Relaxed crystal structures

CaAg2Te2 (P-3m1), relaxed in HSEsol:
{"group": "P-3m1", "cell": {"a": 4.548, "c": 7.429}, "sites": [["Ag", "2d", "1/3", "2/3", 0.3866], ["Ca", "1a", 0, 0, 0], ["Te", "2d", "1/3", "2/3", 0.7663]]}

Ca5Ag12CdTe12 (P-31m), relaxed in HSEsol:
{"group": "P-31m", "cell": {"a": 7.823, "c": 14.909}, "sites": [["Cd", "1a", 0, 0, 0], ["Ca", "2c", "1/3", "2/3", 0], ["Ca", "1b", 0, 0, 0.5], ["Ca", "2d", "1/3", "2/3", 0.5], ["Te", "6k", 0.3196, 0, 0.1142], ["Te", "6k", 0.335, 0, 0.6176], ["Ag", "6k", 0.3302, 0, 0.3037], ["Ag", "6k", 0.346, 0, 0.8057]]}

Ca5Ag12ZnTe12 (P-31m), relaxed in HSEsol:
{"group": "P-31m", "cell": {"a": 7.791, "c": 14.828}, "sites": [["Zn", "1a", 0, 0, 0], ["Ca", "2c", "1/3", "2/3", 0], ["Ca", "1b", 0, 0, 0.5], ["Ca", "2d", "1/3", "2/3", 0.5], ["Te", "6k", 0.3095, 0, 0.1104], ["Te", "6k", 0.3363, 0, 0.6187], ["Ag", "6k", 0.3275, 0, 0.301], ["Ag", "6k", 0.353, 0, 0.8079]]}

Ca7Ag16PdTe16 (C2/m), relaxed in HSEsol:
{"group": "C2/m", "cell": {"a": 15.761, "b": 8.939, "c": 14.856, "beta": 88.99}, "sites": [["Pd", "2a", 0, 0, 0], ["Ca", "2b", 0, 0.5, 0], ["Ca", "4e", 0.25, 0.25, 0], ["Ca", "2c", 0, 0, 0.5], ["Ca", "2d", 0, 0.5, 0.5], ["Ca", "4f", 0.25, 0.25, 0.5], ["Te", "4i", 0.1811, 0, 0.1221], ["Te", "4i", 0.6642, 0, 0.1175], ["Te", "8j", 0.9274, 0.218, 0.1033], ["Te", "4i", 0.1652, 0, 0.6164], ["Te", "4i", 0.6576, 0, 0.625], ["Te", "8j", 0.9156, 0.249, 0.6169], ["Ag", "4i", 0.1735, 0, 0.3113], ["Ag", "4i", 0.6689, 0, 0.3082], ["Ag", "8j", 0.9225, 0.2432, 0.2946], ["Ag", "4i", 0.1749, 0, 0.8044], ["Ag", "4i", 0.6555, 0, 0.814], ["Ag", "8j", 0.9144, 0.2436, 0.8069]]}

Ca7Ag16PtTe16 (C2/m), relaxed in HSEsol:
{"group": "C2/m", "cell": {"a": 15.794, "b": 8.935, "c": 14.87, "beta": 88.68}, "sites": [["Pt", "2a", 0, 0, 0], ["Ca", "2b", 0, 0.5, 0], ["Ca", "4e", 0.25, 0.25, 0], ["Ca", "2c", 0, 0, 0.5], ["Ca", "2d", 0, 0.5, 0.5], ["Ca", "4f", 0.25, 0.25, 0.5], ["Te", "4i", 0.1829, 0, 0.1229], ["Te", "4i", 0.6636, 0, 0.1177], ["Te", "8j", 0.9282, 0.2135, 0.1019], ["Te", "4i", 0.1651, 0, 0.6163], ["Te", "4i", 0.6559, 0, 0.6237], ["Te", "8j", 0.9152, 0.2486, 0.6172], ["Ag", "4i", 0.1752, 0, 0.3125], ["Ag", "4i", 0.6689, 0, 0.3084], ["Ag", "8j", 0.9234, 0.2412, 0.2937], ["Ag", "4i", 0.1764, 0, 0.804], ["Ag", "4i", 0.6584, 0, 0.8093], ["Ag", "8j", 0.9148, 0.2429, 0.8073]]}

Ca7Ag16CdTe16 (P-3m1), relaxed in HSEsol:
{"group": "P-3m1", "cell": {"a": 9.047, "c": 14.919}, "sites": [["Cd", "1a", 0, 0, 0], ["Ca", "3e", 0.5, 0, 0], ["Ca", "1b", 0, 0, 0.5], ["Ca", "3f", 0.5, 0, 0.5], ["Te", "6i", 0.1617, 0.8383, 0.8855], ["Te", "2d", "2/3", "1/3", 0.8826], ["Te", "6i", 0.1665, 0.8335, 0.384], ["Te", "2d", "2/3", "1/3", 0.3782], ["Ag", "6i", 0.1692, 0.8308, 0.1962], ["Ag", "2d", "2/3", "1/3", 0.1875], ["Ag", "6i", 0.1658, 0.8342, 0.6962], ["Ag", "2d", "2/3", "1/3", 0.6922]]}

Ca7Ag16CdTe16 (P2/m), relaxed in HSEsol:
{"group": "P2/m", "cell": {"a": 7.828, "b": 9.045, "c": 14.923, "beta": 90.11}, "sites": [["Cd", "1a", 0, 0, 0], ["Ca", "1b", 0, 0.5, 0], ["Ca", "2j", 0.5, 0.2477, 0], ["Ca", "1c", 0, 0, 0.5], ["Ca", "1f", 0, 0.5, 0.5], ["Ca", "2l", 0.5, 0.2521, 0.5], ["Te", "2m", 0.3195, 0, 0.1143], ["Te", "2n", 0.3377, 0.5, 0.1174], ["Te", "4o", 0.8383, 0.2411, 0.1144], ["Te", "2m", 0.3364, 0, 0.6174], ["Te", "2n", 0.331, 0.5, 0.6205], ["Te", "4o", 0.8341, 0.2497, 0.616], ["Ag", "2m", 0.3296, 0, 0.3039], ["Ag", "2n", 0.333, 0.5, 0.3076], ["Ag", "4o", 0.8333, 0.2474, 0.3035], ["Ag", "2m", 0.3459, 0, 0.8057], ["Ag", "2n", 0.3233, 0.5, 0.8108], ["Ag", "4o", 0.8304, 0.2556, 0.8037]]}

Ca5Ag12CdTe12 (P-1), relaxed in HSEsol:
{"group": "P-1", "cell": {"a": 9.05, "b": 13.547, "c": 7.458, "alpha": 89.96, "beta": 90.05, "gamma": 120.2}, "sites": [["Cd", "1a", 0, 0, 0], ["Ca", "1d", 0.5, 0, 0], ["Ca", "2i", 0.0004, 0.3335, -0.0015], ["Ca", "2i", 0.4995, 0.3326, -0.0033], ["Te", "2i", 0.3217, 0.107, 0.225], ["Te", "2i", 0.8392, 0.1078, 0.2259], ["Te", "2i", 0.841, 0.7868, 0.2262], ["Te", "2i", 0.335, 0.4438, 0.2373], ["Te", "2i", 0.8321, 0.4429, 0.2345], ["Te", "2i", 0.3342, 0.7782, 0.2413], ["Ag", "2i", 0.336, 0.1121, 0.6003], ["Ag", "2i", 0.8301, 0.1122, 0.6004], ["Ag", "2i", 0.831, 0.776, 0.6017], ["Ag", "2i", 0.3283, 0.4405, 0.6175], ["Ag", "2i", 0.8333, 0.4459, 0.6137], ["Ag", "2i", 0.3368, 0.7827, 0.6224]]}

Ca5Ag12CdTe12 (P-31m), relaxed in HSEsol:
{"group": "P-31m", "cell": {"a": 15.641, "c": 7.463}, "sites": [["Cd", "2c", "1/3", "2/3", 0], ["Ca", "1a", 0, 0, 0], ["Ca", "3f", 0.5, 0, 0], ["Ca", "6i", 0.1674, 0.8326, 0], ["Te", "12l", 0.1726, 0.5061, 0.2264], ["Te", "6k", 0.1682, 0, 0.2343], ["Te", "6k", 0.6665, 0, 0.2404], ["Ag", "12l", 0.1647, 0.4978, 0.6011], ["Ag", "6k", 0.1659, 0, 0.613], ["Ag", "6k", 0.6626, 0, 0.6224]]}

Ca5Ag12CdTe12 (P-1), relaxed in HSEsol:
{"group": "P-1", "cell": {"a": 15.725, "b": 15.687, "c": 7.449, "alpha": 90.38, "beta": 89.92, "gamma": 120.13}, "sites": [["Ca", "1a", 0, 0, 0], ["Ca", "1d", 0.5, 0, 0], ["Ca", "1c", 0, 0.5, 0], ["Ca", "1e", 0.5, 0.5, 0], ["Ca", "2i", 0.1696, 0.8358, -0.0004], ["Ca", "2i", 0.1693, 0.3325, 0.0088], ["Ca", "2i", 0.6629, 0.8334, -0.0007], ["Ag", "2i", 0.3524, 0.6792, 0.0082], ["Te", "2i", 0.1678, 0.0007, 0.2343], ["Te", "2i", -0.0007, 0.1682, 0.2362], ["Te", "2i", 0.8314, 0.8326, 0.232], ["Te", "2i", 0.667, 0.0013, 0.2394], ["Te", "2i", -0.003, 0.6675, 0.2386], ["Te", "2i", 0.3343, 0.3327, 0.2386], ["Te", "2i", 0.1735, 0.508, 0.2317], ["Te", "2i", 0.4995, 0.6662, 0.2301], ["Te", "2i", 0.332, 0.8268, 0.2237], ["Te", "2i", 0.5039, 0.1692, 0.2325], ["Te", "2i", 0.6677, 0.4933, 0.2259], ["Te", "2i", 0.8276, 0.334, 0.2279], ["Ag", "2i", 0.168, 0.0004, 0.6129], ["Ag", "2i", 0.0007, 0.1615, 0.6139], ["Ag", "2i", 0.8337, 0.8325, 0.6112], ["Ag", "2i", 0.6623, 0.0014, 0.6249], ["Ag", "2i", 0.0016, 0.66, 0.6348], ["Ag", "2i", 0.3355, 0.3396, 0.6234], ["Cd", "2i", 0.1675, 0.5002, 0.608], ["Ag", "2i", 0.5032, 0.67, 0.6049], ["Ag", "2i", 0.3365, 0.8367, 0.5993], ["Ag", "2i", 0.4983, 0.165, 0.6097], ["Ag", "2i", 0.6591, 0.4998, 0.6069], ["Ag", "2i", 0.8358, 0.3244, 0.6059]]}

Ca5Ag12CdTe12 (C2/m), relaxed in HSEsol:
{"group": "C2/m", "cell": {"a": 15.658, "b": 27.099, "c": 7.453, "beta": 89.87}, "sites": [["Cd", "4g", 0, 0.0801, 0], ["Ca", "4g", 0, 0.2497, 0], ["Ca", "4g", 0, 0.4164, 0], ["Ca", "4i", 0.2486, 0, 0.0018], ["Ca", "8j", 0.2486, 0.1665, -0.0003], ["Te", "8j", 0.1603, 0.0832, 0.2303], ["Te", "8j", 0.167, 0.2501, 0.2385], ["Te", "8j", 0.1674, 0.4169, 0.2366], ["Te", "4i", 0.4158, 0, 0.2342], ["Te", "4i", 0.9224, 0, 0.2195], ["Te", "8j", 0.4154, 0.1669, 0.2346], ["Te", "8j", 0.9209, 0.1626, 0.2243], ["Ag", "8j", 0.1684, 0.0833, 0.6061], ["Ag", "8j", 0.1645, 0.2473, 0.6203], ["Ag", "8j", 0.1702, 0.4165, 0.6181], ["Ag", "4i", 0.4176, 0, 0.6129], ["Ag", "4i", 0.914, 0, 0.5919], ["Ag", "8j", 0.4176, 0.1663, 0.6136], ["Ag", "8j", 0.9156, 0.1679, 0.6005]]}
